Relaxed point defects in MgSbBiO6 (P42nm)

Each is one defect in a periodic cell, named by the atoms that it adds and removes. Nearby atoms may have rearranged, and its site needn't be the most stable one. Unless it was free, the lattice is the bulk crystal's, which may come from another functional.

One interstitial Bi atom (Bi9Mg8O48Sb8, charge +3), loosely relaxed in r2SCAN:
73
Lattice="-9.514 0 0 0 -9.514 0 -4.757 -4.757 9.5108" pbc="T T T"
O -3.742 -10.242 1.518
O -1.078 -8.717 1.454
Bi -7.245 -6.987 1.595
Bi -2.383 -6.949 1.621
O -8.653 -5.487 1.568
O -3.864 -5.504 1.627
O -5.796 -3.978 1.612
O -1.035 -3.98 1.612
Bi -7.232 -2.468 1.6
Bi -2.468 -2.504 1.605
O -8.57 -0.837 1.618
O -5.847 -8.549 1.87
O -10.937 -10.991 3.115
O -6.075 -10.993 3.085
Sb -9.6 -9.509 3.088
O -8.317 -7.981 3.097
O -3.416 -8.008 3.13
Sb -4.739 -9.504 3.185
O -10.867 -6.201 3.228
O -6.183 -6.202 3.199
Sb -9.561 -4.715 3.152
Sb -4.848 -4.745 3.185
O -8.239 -3.255 3.218
O -3.517 -3.259 3.211
O -8.601 -10.352 4.603
O -3.785 -10.389 4.636
O -10.566 -8.614 4.57
O -8.53 -5.646 4.576
O -10.511 -3.875 4.646
Mg -7.165 -11.829 4.707
O -5.754 -8.649 4.66
Mg -7.177 -7.186 4.703
Mg -2.427 -7.097 4.731
O -3.856 -5.614 4.668
O -5.817 -3.86 4.668
Mg -2.419 -2.398 4.73
Bi -9.607 -9.476 6.247
Bi -9.452 -4.799 6.228
O -6.193 -11.055 6.323
O -11.112 -10.925 6.305
Bi -4.775 -9.519 6.291
O -3.365 -7.978 6.309
O -8.188 -7.912 6.336
Bi -4.846 -4.735 6.332
O -3.506 -12.632 6.376
O -10.917 -6.318 6.399
O -6.273 -6.283 6.376
O -8.068 -3.212 6.371
O -10.647 -13.208 7.564
Sb -11.995 -11.771 7.831
Sb -7.167 -11.753 7.847
Sb -11.971 -7.21 7.847
O -8.553 -10.367 7.859
O -10.608 -8.631 7.901
O -5.84 -8.647 7.879
Sb -7.171 -7.232 7.86
O -13.241 -5.675 7.87
O -13.348 -10.379 7.97
O -8.418 -5.596 8.004
O -5.9 -13.373 8.061
O -12.672 -12.863 9.388
O -8.166 -12.607 9.413
O -10.936 -11.044 9.384
O -6.217 -10.937 9.393
O -12.964 -7.999 9.388
O -8.175 -8.02 9.389
O -11.006 -6.421 9.404
O -6.166 -6.355 9.408
Mg -7.137 -14.233 9.508
Bi -10.035 -14.038 9.451
Mg -9.587 -9.508 9.456
Mg -4.846 -9.441 9.461
Mg -14.021 -4.794 9.462

One interstitial Bi atom (Bi9Mg8O48Sb8, charge +4, atomic moments summing to 0.9 μB), loosely relaxed in r2SCAN:
73
Lattice="-9.514 0 0 0 -9.514 0 -4.757 -4.757 9.5108" pbc="T T T"
O -3.757 -10.221 1.481
O -1.077 -8.707 1.457
Bi -7.262 -6.984 1.591
Bi -2.385 -6.946 1.631
O -8.656 -5.479 1.566
O -3.862 -5.501 1.623
O -5.799 -3.973 1.606
O -1.036 -3.982 1.61
Bi -7.226 -2.454 1.609
Bi -2.471 -2.514 1.6
O -8.572 -0.836 1.623
O -5.851 -8.588 1.816
O -10.959 -10.984 3.103
O -6.061 -10.998 3.09
Sb -9.606 -9.509 3.09
O -8.304 -7.991 3.097
O -3.427 -8.008 3.125
Sb -4.731 -9.511 3.184
O -10.863 -6.202 3.232
O -6.168 -6.228 3.182
Sb -9.561 -4.71 3.154
Sb -4.852 -4.746 3.182
O -3.522 -3.253 3.206
O -8.24 -3.25 3.217
O -8.611 -10.352 4.605
O -3.776 -10.387 4.641
O -5.753 -8.652 4.646
O -10.577 -8.622 4.574
O -8.52 -5.647 4.566
Mg -7.171 -11.827 4.707
Mg -7.173 -7.188 4.702
Mg -2.432 -7.095 4.73
O -3.86 -5.611 4.666
O -10.505 -3.875 4.661
O -5.822 -3.861 4.666
Mg -2.417 -2.402 4.734
Bi -9.437 -4.814 6.218
O -6.19 -11.056 6.32
O -11.081 -10.968 6.324
Bi -9.612 -9.475 6.252
Bi -4.773 -9.516 6.289
O -3.368 -7.971 6.309
O -8.203 -7.896 6.344
Bi -4.85 -4.732 6.328
O -3.485 -12.645 6.387
O -10.905 -6.319 6.392
O -6.301 -6.265 6.386
O -8.082 -3.212 6.369
O -10.639 -13.249 7.623
Sb -12.004 -11.767 7.846
Sb -7.174 -11.753 7.837
Sb -11.965 -7.195 7.837
O -8.554 -10.365 7.861
O -5.84 -8.65 7.879
O -10.621 -8.631 7.907
Sb -7.171 -7.239 7.864
O -13.242 -5.67 7.861
O -13.346 -10.369 7.973
O -8.436 -5.568 8.035
O -5.902 -13.366 8.057
O -12.685 -12.858 9.392
O -8.195 -12.63 9.412
O -10.918 -11.073 9.39
O -6.24 -10.947 9.394
O -12.939 -7.973 9.391
O -8.19 -8.01 9.385
O -10.996 -6.361 9.4
O -6.165 -6.363 9.407
Mg -7.104 -14.224 9.507
Bi -9.984 -14.045 9.455
Mg -9.592 -9.511 9.456
Mg -4.842 -9.434 9.461
Mg -14.008 -4.802 9.462

One interstitial Sb atom (Bi8Mg8O48Sb9, charge +5), loosely relaxed in r2SCAN:
73
Lattice="-9.514 0 0 0 -9.514 0 -4.757 -4.757 9.5108" pbc="T T T"
Mg -2.259 -9.452 0.022
O -3.803 -0.702 1.395
O -1.076 -8.689 1.472
O -5.783 -8.666 1.562
Bi -7.249 -7.01 1.565
Bi -2.394 -6.936 1.645
O -8.631 -5.494 1.579
O -3.848 -5.474 1.616
O -1.019 -4.018 1.6
O -5.791 -3.943 1.603
Bi -2.445 -2.56 1.592
Bi -7.218 -2.431 1.616
O -8.587 -0.842 1.628
O -10.998 -10.959 3.079
O -6.073 -10.969 3.091
Sb -9.606 -9.503 3.098
O -8.253 -8.022 3.094
O -3.458 -8.009 3.105
Sb -4.769 -9.485 3.155
O -6.137 -6.272 3.154
O -10.856 -6.218 3.24
Sb -9.539 -4.729 3.156
Sb -4.86 -4.744 3.175
O -8.237 -3.249 3.21
O -3.541 -3.229 3.198
O -8.624 -10.359 4.609
O -3.787 -10.366 4.608
O -10.588 -8.632 4.585
O -5.77 -8.632 4.622
O -8.537 -5.629 4.613
O -10.525 -3.86 4.643
Mg -7.184 -11.828 4.706
Mg -7.191 -7.164 4.711
Mg -2.447 -7.102 4.728
O -3.871 -5.61 4.658
O -5.834 -3.866 4.663
Mg -2.428 -2.378 4.733
Bi -9.503 -4.763 6.231
O -6.197 -11.067 6.317
Bi -9.612 -9.483 6.26
Bi -4.774 -9.516 6.272
O -3.372 -7.959 6.314
Bi -4.851 -4.729 6.326
O -3.412 -12.698 6.405
O -11.002 -11.066 6.361
O -8.207 -7.895 6.361
O -10.924 -6.289 6.376
O -6.339 -6.239 6.412
O -8.132 -3.198 6.366
Sb -7.199 -11.764 7.823
Sb -11.956 -7.162 7.83
O -10.592 -13.348 7.907
Sb -11.99 -11.788 7.884
O -13.317 -10.359 7.931
O -8.555 -10.362 7.881
O -5.827 -8.668 7.884
O -10.607 -8.59 7.908
Sb -7.157 -7.264 7.873
O -13.259 -5.673 7.859
O -5.926 -13.363 8.044
O -8.51 -5.536 8.104
O -12.825 -12.752 9.395
O -8.284 -12.729 9.415
O -10.942 -11.027 9.396
O -6.287 -10.98 9.392
O -8.209 -7.995 9.385
O -12.884 -7.944 9.394
O -6.158 -6.382 9.407
O -10.988 -6.183 9.399
Sb -9.772 -14.186 9.456
Mg -9.603 -9.504 9.457
Mg -4.796 -9.464 9.454
Mg -13.961 -4.804 9.463

One interstitial Sb atom (Bi8Mg8O48Sb9, charge +3), loosely relaxed in r2SCAN:
73
Lattice="-9.514 0 0 0 -9.514 0 -4.757 -4.757 9.5108" pbc="T T T"
Mg -2.262 -9.454 0.026
O -3.817 -0.71 1.415
O -1.069 -8.698 1.467
O -5.776 -8.645 1.556
Bi -7.257 -7.015 1.567
Bi -2.392 -6.935 1.635
O -8.651 -5.514 1.55
O -3.871 -5.49 1.614
O -1.007 -4 1.576
O -5.77 -3.92 1.6
Bi -2.448 -2.551 1.599
Bi -7.209 -2.424 1.608
O -8.596 -0.851 1.622
O -11.001 -10.943 3.093
O -6.101 -10.938 3.095
Sb -9.608 -9.511 3.093
O -8.252 -8.042 3.096
O -3.458 -8.012 3.108
Sb -9.54 -4.724 3.125
Sb -4.771 -9.478 3.152
O -10.884 -6.19 3.24
O -6.155 -6.248 3.153
Sb -4.859 -4.746 3.171
O -8.224 -3.252 3.195
O -3.528 -3.254 3.212
O -8.533 -5.655 4.524
O -8.63 -10.363 4.61
O -3.8 -10.384 4.592
O -10.576 -8.62 4.576
O -5.767 -8.614 4.61
O -10.513 -3.839 4.587
O -5.822 -3.849 4.647
Mg -7.186 -11.826 4.705
Mg -7.194 -7.158 4.707
Mg -2.454 -7.106 4.724
O -3.896 -5.632 4.659
Mg -2.42 -2.382 4.733
Bi -9.486 -4.786 6.21
O -6.206 -11.043 6.315
Bi -9.616 -9.476 6.277
Bi -4.771 -9.52 6.28
O -3.349 -7.997 6.31
Bi -4.859 -4.723 6.34
O -3.386 -12.714 6.405
O -11.023 -11.047 6.363
O -8.197 -7.897 6.366
O -10.984 -6.308 6.372
O -6.365 -6.223 6.411
O -8.074 -3.187 6.368
Sb -7.196 -11.762 7.829
Sb -11.959 -7.167 7.829
O -10.591 -13.318 7.944
Sb -11.983 -11.8 7.898
O -13.322 -10.391 7.949
O -8.565 -10.373 7.893
O -10.596 -8.578 7.932
O -5.815 -8.629 7.888
Sb -7.164 -7.243 7.892
O -13.287 -5.705 7.874
O -5.916 -13.352 8.067
O -8.474 -5.56 8.19
O -12.834 -12.767 9.403
O -8.273 -12.731 9.423
O -10.954 -11.013 9.408
O -6.28 -10.956 9.377
Mg -4.8 -9.463 9.439
O -12.878 -7.966 9.39
O -8.178 -8.037 9.391
O -6.142 -6.368 9.419
O -10.996 -6.175 9.4
Sb -9.763 -14.188 9.454
Mg -9.601 -9.507 9.462
Mg -13.974 -4.813 9.465

One interstitial Sb atom (Bi8Mg8O48Sb9, charge +1), loosely relaxed in r2SCAN:
73
Lattice="-9.514 0 0 0 -9.514 0 -4.757 -4.757 9.5108" pbc="T T T"
Sb -7.139 -9.504 1.353
O -5.465 -8.55 1.536
Bi -2.406 -7.153 1.526
Bi -2.364 -2.34 1.525
O -8.816 -0.939 1.54
O -0.957 -8.631 1.599
Bi -6.826 -6.456 1.576
O -3.887 -5.739 1.62
O -8.596 -5.232 1.633
O -5.684 -4.256 1.63
O -0.882 -3.754 1.622
Bi -7.458 -3.04 1.579
O -3.808 -0.859 1.596
O -6.304 -10.642 2.843
O -7.975 -8.367 2.848
O -10.946 -6.174 3.096
O -3.333 -3.321 3.096
O -10.982 -10.907 3.194
Sb -9.642 -9.492 3.185
Sb -4.64 -9.515 3.182
O -3.302 -8.099 3.194
Sb -4.636 -4.767 3.231
Sb -9.646 -4.724 3.233
O -5.976 -6.125 3.533
O -8.31 -3.364 3.538
O -3.869 -10.543 4.641
O -5.643 -8.643 4.65
O -10.411 -8.464 4.644
O -8.707 -5.827 4.621
O -5.574 -3.671 4.623
Mg -7.17 -11.811 4.725
O -8.639 -10.367 4.651
Mg -7.116 -7.203 4.717
Mg -11.871 -7.079 4.723
O -3.666 -5.564 4.731
O -10.613 -3.93 4.734
Mg -2.41 -2.415 4.723
O -11.055 -10.955 6.296
O -6.25 -10.969 6.316
Bi -9.576 -9.469 6.346
Bi -4.703 -9.542 6.346
O -3.224 -8.054 6.297
O -8.03 -8.042 6.316
Bi -9.481 -4.778 6.304
Bi -4.795 -4.722 6.306
O -11.03 -6.202 6.379
O -6.266 -6.233 6.355
O -8.009 -3.267 6.356
O -3.248 -3.295 6.378
Sb -7.15 -7.179 7.85
O -10.42 -13.313 7.911
O -5.715 -13.219 7.889
Sb -11.848 -11.931 7.853
Sb -7.128 -11.833 7.851
O -8.484 -10.409 7.88
O -5.798 -8.606 7.88
Sb -11.941 -7.081 7.855
O -8.56 -5.79 7.889
O -13.37 -5.698 7.917
O -13.391 -10.653 7.954
O -10.398 -8.358 7.953
O -10.86 -10.84 9.066
O -12.92 -8.184 9.064
O -8.018 -12.813 9.337
O -6.26 -6.196 9.337
O -6.228 -10.957 9.406
Mg -9.413 -9.497 9.429
Mg -4.866 -9.511 9.429
O -8.052 -8.052 9.405
Mg -9.315 -4.783 9.396
Mg -4.966 -4.71 9.399
O -12.664 -13.008 9.498
O -11.128 -6 9.497

One interstitial Sb atom (Bi8Mg8O48Sb9, charge +4, atomic moments summing to 0.9 μB), loosely relaxed in r2SCAN:
73
Lattice="-9.514 0 0 0 -9.514 0 -4.757 -4.757 9.5108" pbc="T T T"
Mg -2.263 -9.452 0.013
O -3.813 -0.706 1.406
O -1.073 -8.696 1.469
O -5.78 -8.654 1.566
Bi -7.255 -7.014 1.567
Bi -2.391 -6.937 1.641
O -8.643 -5.503 1.568
O -3.862 -5.486 1.615
O -1.01 -4.005 1.593
O -5.778 -3.932 1.601
Bi -2.448 -2.553 1.599
Bi -7.214 -2.429 1.613
O -8.592 -0.848 1.629
O -6.087 -10.953 3.093
O -11.002 -10.949 3.09
Sb -9.608 -9.507 3.098
O -8.255 -8.032 3.095
O -3.456 -8.011 3.108
Sb -9.54 -4.725 3.147
Sb -4.767 -9.482 3.159
O -6.15 -6.259 3.153
O -10.871 -6.2 3.241
Sb -4.86 -4.748 3.174
O -8.229 -3.251 3.205
O -3.533 -3.246 3.206
O -8.628 -10.361 4.611
O -3.793 -10.38 4.602
O -10.583 -8.622 4.58
O -5.765 -8.621 4.62
O -8.534 -5.645 4.572
O -10.516 -3.848 4.622
Mg -7.185 -11.825 4.706
Mg -7.191 -7.164 4.708
Mg -2.449 -7.101 4.726
O -3.886 -5.626 4.66
O -5.828 -3.855 4.653
Mg -2.424 -2.382 4.734
Bi -9.49 -4.775 6.215
O -6.202 -11.052 6.316
Bi -9.618 -9.477 6.265
Bi -4.769 -9.518 6.272
O -3.349 -7.986 6.312
Bi -4.858 -4.725 6.327
O -3.399 -12.709 6.404
O -11.016 -11.052 6.362
O -8.205 -7.895 6.363
O -10.948 -6.295 6.376
O -6.359 -6.225 6.411
O -8.1 -3.197 6.368
Sb -7.197 -11.759 7.826
Sb -11.957 -7.165 7.83
O -10.589 -13.334 7.912
Sb -11.987 -11.795 7.887
O -13.323 -10.378 7.941
O -8.561 -10.366 7.884
O -10.597 -8.582 7.922
O -5.815 -8.646 7.883
Sb -7.159 -7.256 7.879
O -13.279 -5.695 7.861
O -5.918 -13.355 8.053
O -8.492 -5.545 8.14
O -12.827 -12.764 9.397
O -8.279 -12.725 9.418
O -10.945 -11.028 9.4
O -6.283 -10.964 9.384
Mg -4.8 -9.462 9.449
O -12.881 -7.955 9.392
O -8.192 -8.014 9.387
O -6.15 -6.376 9.412
O -10.997 -6.176 9.399
Sb -9.774 -14.181 9.455
Mg -9.601 -9.508 9.46
Mg -13.966 -4.815 9.464

One interstitial Sb atom (Bi8Mg8O48Sb9, charge +2, atomic moments summing to 0.9 μB), loosely relaxed in r2SCAN:
73
Lattice="-9.514 0 0 0 -9.514 0 -4.757 -4.757 9.5108" pbc="T T T"
O -7.901 -8.222 0.016
O -6.377 -1.271 0.014
Sb -7.139 -9.504 1.356
O -5.479 -8.529 1.545
Bi -2.413 -7.152 1.524
Bi -2.356 -2.342 1.522
O -8.801 -0.963 1.547
O -0.952 -8.632 1.599
Bi -6.823 -6.47 1.573
O -3.905 -5.73 1.62
O -8.56 -5.239 1.629
O -5.719 -4.251 1.628
O -0.865 -3.765 1.62
Bi -7.461 -3.026 1.572
O -3.815 -0.861 1.597
O -6.311 -10.664 2.823
O -7.969 -8.346 2.825
O -10.948 -6.177 3.094
O -3.33 -3.319 3.094
O -10.979 -10.911 3.188
Sb -9.648 -9.488 3.185
Sb -4.633 -9.52 3.184
O -3.305 -8.096 3.19
Sb -4.63 -4.76 3.227
Sb -9.651 -4.733 3.227
O -5.983 -6.15 3.495
O -8.302 -3.338 3.495
O -3.866 -10.545 4.645
O -8.63 -10.356 4.64
O -5.652 -8.656 4.639
O -10.414 -8.464 4.647
O -8.687 -5.805 4.609
O -5.592 -3.69 4.611
Mg -7.162 -11.8 4.724
Mg -7.119 -7.211 4.722
Mg -2.365 -7.084 4.724
O -3.692 -5.581 4.727
O -10.586 -3.912 4.727
Mg -2.401 -2.41 4.724
O -11.045 -10.959 6.312
O -6.252 -10.968 6.321
Bi -9.569 -9.465 6.344
Bi -4.709 -9.545 6.343
O -3.234 -8.05 6.313
O -8.026 -8.042 6.32
O -6.261 -6.237 6.349
Bi -9.477 -4.777 6.308
Bi -4.8 -4.721 6.31
O -8.015 -3.262 6.348
O -11.027 -6.2 6.369
O -3.252 -3.296 6.37
Sb -11.853 -11.939 7.849
Sb -11.936 -7.071 7.849
O -10.435 -13.328 7.922
O -5.718 -13.216 7.891
Sb -7.136 -11.834 7.85
O -8.505 -10.418 7.885
O -5.78 -8.598 7.884
Sb -7.143 -7.178 7.85
O -8.558 -5.792 7.89
O -13.354 -5.681 7.927
O -13.373 -10.64 7.96
O -10.416 -8.369 7.958
O -10.866 -10.859 9.107
O -12.92 -8.159 9.104
O -8.026 -12.81 9.339
O -6.253 -6.2 9.339
O -6.236 -10.957 9.408
Mg -9.41 -9.486 9.429
Mg -4.87 -9.523 9.429
O -8.047 -8.05 9.407
Mg -9.309 -4.787 9.4
Mg -4.972 -4.708 9.402

O in place of one Mg atom (Bi8Mg7O49Sb8, charge -2), loosely relaxed in r2SCAN:
72
Lattice="-9.514 0 0 0 -9.514 0 -4.757 -4.757 9.5108" pbc="T T T"
O -9.144 -1.031 0.613
Bi -7.151 -7.129 1.524
Bi -2.363 -7.137 1.535
Bi -2.395 -2.36 1.492
O -5.649 -8.617 1.593
O -0.885 -8.542 1.646
O -3.852 -5.669 1.606
O -8.634 -5.619 1.587
O -5.571 -3.923 1.592
O -0.899 -3.851 1.561
Bi -7.008 -2.455 1.555
O -3.912 -0.897 1.597
O -8.329 -10.228 1.678
O -10.88 -10.92 3.093
Sb -4.761 -9.497 3.127
O -3.356 -8.096 3.148
O -6.169 -6.164 3.134
Sb -9.531 -4.732 3.106
O -8.129 -3.326 3.149
O -3.331 -3.334 3.132
O -6.134 -10.921 3.202
Sb -9.579 -9.411 3.153
O -8.11 -8.062 3.173
O -10.946 -6.123 3.154
Sb -4.722 -4.78 3.16
O -8.622 -10.406 4.603
O -3.814 -10.409 4.627
O -5.683 -8.562 4.626
O -8.604 -5.655 4.609
O -3.831 -5.689 4.644
O -10.457 -3.801 4.606
O -5.676 -3.843 4.626
O -10.488 -8.558 4.663
Mg -7.136 -7.1 4.695
Mg -2.408 -7.113 4.703
Mg -7.146 -2.373 4.699
Mg -2.391 -2.362 4.69
O -11.023 -11.003 6.338
O -6.293 -10.947 6.319
Bi -9.532 -9.527 6.315
Bi -4.771 -9.5 6.306
O -8.04 -8.04 6.306
O -3.258 -8.049 6.332
O -11.006 -6.251 6.314
O -6.294 -6.252 6.337
Bi -9.547 -4.737 6.284
O -8.079 -3.223 6.313
O -3.27 -3.241 6.341
Bi -4.776 -4.756 6.388
O -10.495 -13.291 7.9
O -5.779 -13.242 7.86
Sb -11.913 -11.888 7.889
Sb -7.146 -11.89 7.863
O -13.321 -10.467 7.905
O -8.554 -10.493 7.905
O -10.475 -8.539 7.9
O -5.729 -8.512 7.91
Sb -7.201 -7.15 7.852
Sb -11.893 -7.133 7.87
O -13.28 -5.765 7.874
O -8.618 -5.736 7.858
O -6.472 -6.121 9.318
O -12.805 -12.783 9.39
O -8.094 -12.788 9.379
O -10.954 -10.938 9.368
O -6.245 -10.928 9.37
O -12.731 -8.138 9.384
O -8.093 -8.129 9.359
O -10.92 -6.236 9.36
Mg -9.496 -9.558 9.459
Mg -4.763 -9.502 9.454
Mg -9.513 -4.747 9.451

O in place of one Mg atom (Bi8Mg7O49Sb8, charge -1, atomic moments summing to 0.9 μB), loosely relaxed in r2SCAN:
72
Lattice="-9.514 0 0 0 -9.514 0 -4.757 -4.757 9.5108" pbc="T T T"
O -9 -0.738 0.466
Bi -7.158 -7.126 1.525
Bi -2.377 -7.136 1.539
Bi -7.019 -2.488 1.531
Bi -2.414 -2.38 1.521
O -5.669 -8.627 1.59
O -3.858 -5.661 1.609
O -8.628 -5.612 1.587
O -5.577 -3.926 1.586
O -0.89 -3.841 1.58
O -3.908 -0.896 1.591
O -8.477 -10.357 1.71
O -0.92 -8.56 1.664
O -10.908 -10.912 3.118
O -6.174 -10.932 3.144
Sb -4.771 -9.499 3.119
O -6.173 -6.175 3.137
Sb -9.532 -4.741 3.113
O -8.107 -3.327 3.129
O -3.338 -3.349 3.149
Sb -9.625 -9.391 3.184
O -8.126 -8.08 3.164
O -3.37 -8.092 3.152
O -10.946 -6.133 3.156
Sb -4.732 -4.789 3.162
O -8.637 -10.391 4.603
O -3.842 -10.434 4.612
O -5.697 -8.586 4.625
O -8.585 -5.654 4.609
O -10.44 -3.809 4.619
O -5.691 -3.833 4.616
O -10.502 -8.549 4.7
Mg -7.139 -7.118 4.703
Mg -2.417 -7.102 4.709
O -3.845 -5.677 4.662
Mg -7.16 -2.358 4.69
Mg -2.383 -2.365 4.699
O -11.013 -10.996 6.342
O -6.291 -10.961 6.315
Bi -9.53 -9.512 6.331
Bi -4.766 -9.516 6.3
O -3.242 -8.074 6.323
O -8.043 -8.025 6.331
O -10.93 -6.298 6.31
O -6.279 -6.242 6.345
Bi -9.518 -4.749 6.294
O -8.067 -3.229 6.315
O -3.286 -3.227 6.332
Bi -4.796 -4.722 6.366
O -13.208 -5.738 7.739
Sb -11.888 -7.134 7.843
O -10.496 -13.305 7.892
O -5.77 -13.256 7.877
Sb -11.91 -11.891 7.883
Sb -7.14 -11.893 7.866
O -13.319 -10.468 7.907
O -8.55 -10.488 7.9
O -10.486 -8.55 7.926
O -5.727 -8.531 7.896
Sb -7.166 -7.14 7.875
O -8.572 -5.717 7.897
O -12.799 -12.779 9.39
O -8.097 -12.784 9.38
O -10.953 -10.945 9.372
O -6.252 -10.929 9.378
O -12.788 -8.081 9.377
O -8.1 -8.103 9.367
O -10.952 -6.231 9.376
O -6.319 -6.226 9.381
Mg -9.488 -9.563 9.46
Mg -4.775 -9.505 9.455
Mg -9.524 -4.741 9.455

O in place of one Mg atom (Bi8Mg7O49Sb8, charge +1, atomic moments summing to 0.9 μB), loosely relaxed in r2SCAN:
72
Lattice="-9.514 0 0 0 -9.514 0 -4.757 -4.757 9.5108" pbc="T T T"
O -8.017 -8.353 0.06
O -8.858 -9.442 0.263
O -8.467 -10.129 1.454
Bi -2.412 -7.125 1.545
Bi -7.044 -2.468 1.5
Bi -2.377 -2.362 1.501
O -5.664 -8.601 1.603
O -3.919 -5.677 1.613
O -8.602 -5.645 1.588
O -5.656 -3.976 1.59
O -0.916 -3.9 1.572
O -3.897 -0.887 1.594
O -0.981 -8.597 1.674
Bi -7.087 -7.077 1.7
O -10.854 -10.948 3.106
O -6.218 -10.913 3.098
Sb -4.76 -9.509 3.126
Sb -9.553 -4.745 3.113
O -8.167 -3.258 3.081
O -3.331 -3.327 3.119
Sb -9.626 -9.4 3.175
O -8.149 -8.06 3.202
O -3.377 -8.088 3.17
O -10.944 -6.161 3.154
Sb -4.714 -4.741 3.173
O -6.131 -6.158 3.264
O -3.855 -10.462 4.618
O -8.612 -10.379 4.576
O -5.713 -8.616 4.623
O -8.564 -5.64 4.591
O -10.444 -3.833 4.633
O -5.684 -3.796 4.618
O -10.499 -8.566 4.699
Mg -2.422 -7.111 4.716
O -3.824 -5.638 4.685
Mg -7.172 -2.36 4.681
Mg -2.374 -2.38 4.66
Mg -7.14 -7.134 4.767
O -10.989 -10.995 6.277
O -6.324 -10.959 6.323
Bi -9.493 -9.508 6.318
Bi -4.787 -9.539 6.301
O -3.277 -8.073 6.338
O -10.93 -6.329 6.327
Bi -9.502 -4.784 6.292
O -8.063 -3.255 6.323
O -3.279 -3.268 6.307
O -8.039 -8.012 6.364
O -6.258 -6.262 6.369
Bi -4.822 -4.733 6.357
Sb -11.867 -11.889 7.751
Sb -11.869 -7.181 7.845
O -13.196 -5.747 7.79
O -10.539 -13.328 7.893
O -5.724 -13.228 7.878
Sb -7.151 -11.906 7.872
O -13.318 -10.565 7.921
O -8.602 -10.524 7.911
O -10.523 -8.634 7.933
O -5.726 -8.573 7.904
Sb -7.137 -7.143 7.909
O -8.547 -5.712 7.911
O -8.104 -12.793 9.382
O -11.097 -11.102 9.389
O -6.25 -10.957 9.384
O -12.826 -8.063 9.376
O -8.104 -8.085 9.377
O -6.212 -6.253 9.384
O -10.939 -6.248 9.364
Mg -9.506 -9.566 9.467
Mg -4.781 -9.531 9.457
Mg -9.514 -4.744 9.459

O in place of one Bi atom (Bi7Mg8O49Sb8, charge +1, atomic moments summing to 1.6 μB), loosely relaxed in r2SCAN:
72
Lattice="-9.514 0 0 0 -9.514 0 -4.757 -4.757 9.5108" pbc="T T T"
O -5.647 -8.631 1.597
O -0.916 -8.626 1.577
Bi -7.138 -7.134 1.55
Bi -2.379 -7.121 1.56
O -8.599 -5.605 1.606
O -3.876 -5.64 1.574
O -5.659 -3.863 1.591
O -0.907 -3.886 1.589
Bi -7.152 -2.376 1.584
Bi -2.375 -2.392 1.575
O -3.874 -0.914 1.592
O -8.619 -0.857 1.657
Sb -9.557 -9.451 3.148
Sb -4.751 -9.522 3.125
O -8.125 -8.06 3.139
O -6.158 -6.163 3.137
Sb -4.758 -4.756 3.112
Sb -9.523 -4.744 3.137
O -10.884 -10.95 3.177
O -6.182 -10.919 3.187
O -3.333 -8.115 3.152
O -10.938 -6.145 3.16
O -3.349 -3.351 3.17
O -8.154 -3.279 3.207
O -3.823 -10.45 4.641
O -10.548 -8.618 4.577
O -5.65 -8.578 4.622
Mg -7.107 -7.12 4.645
O -8.605 -5.702 4.627
O -3.866 -5.703 4.632
O -5.701 -3.851 4.628
Mg -2.383 -7.129 4.736
O -10.436 -3.813 4.654
Mg -11.873 -2.366 4.729
O -8.442 -10.139 4.811
Mg -7.109 -2.392 4.757
O -8.866 -9.312 5.921
O -7.966 -8.257 6.123
Bi -4.755 -9.52 6.297
O -6.316 -6.325 6.346
Bi -9.523 -4.784 6.297
Bi -4.789 -4.781 6.294
O -7.974 -3.358 6.347
O -6.248 -11.021 6.377
O -3.284 -8.025 6.383
O -11.084 -6.184 6.365
O -3.29 -3.284 6.351
O -11.039 -10.871 6.451
O -5.732 -13.356 7.916
O -10.463 -13.289 7.896
Sb -7.117 -11.953 7.886
Sb -11.924 -11.941 7.905
O -8.688 -10.715 7.947
O -13.275 -10.469 7.892
O -5.77 -8.597 7.907
Sb -7.141 -7.176 7.91
Sb -11.954 -7.096 7.897
O -8.602 -5.842 7.884
O -13.371 -5.722 7.927
O -10.429 -8.395 7.979
O -12.84 -12.84 9.403
O -8.081 -12.825 9.392
O -10.992 -10.983 9.385
O -6.191 -11.005 9.381
Mg -9.542 -9.543 9.416
O -8.077 -8.104 9.375
O -12.876 -8.01 9.413
O -10.993 -6.204 9.4
O -6.236 -6.238 9.397
Mg -4.752 -9.528 9.473
Mg -9.526 -4.77 9.467
Mg -4.783 -4.776 9.497
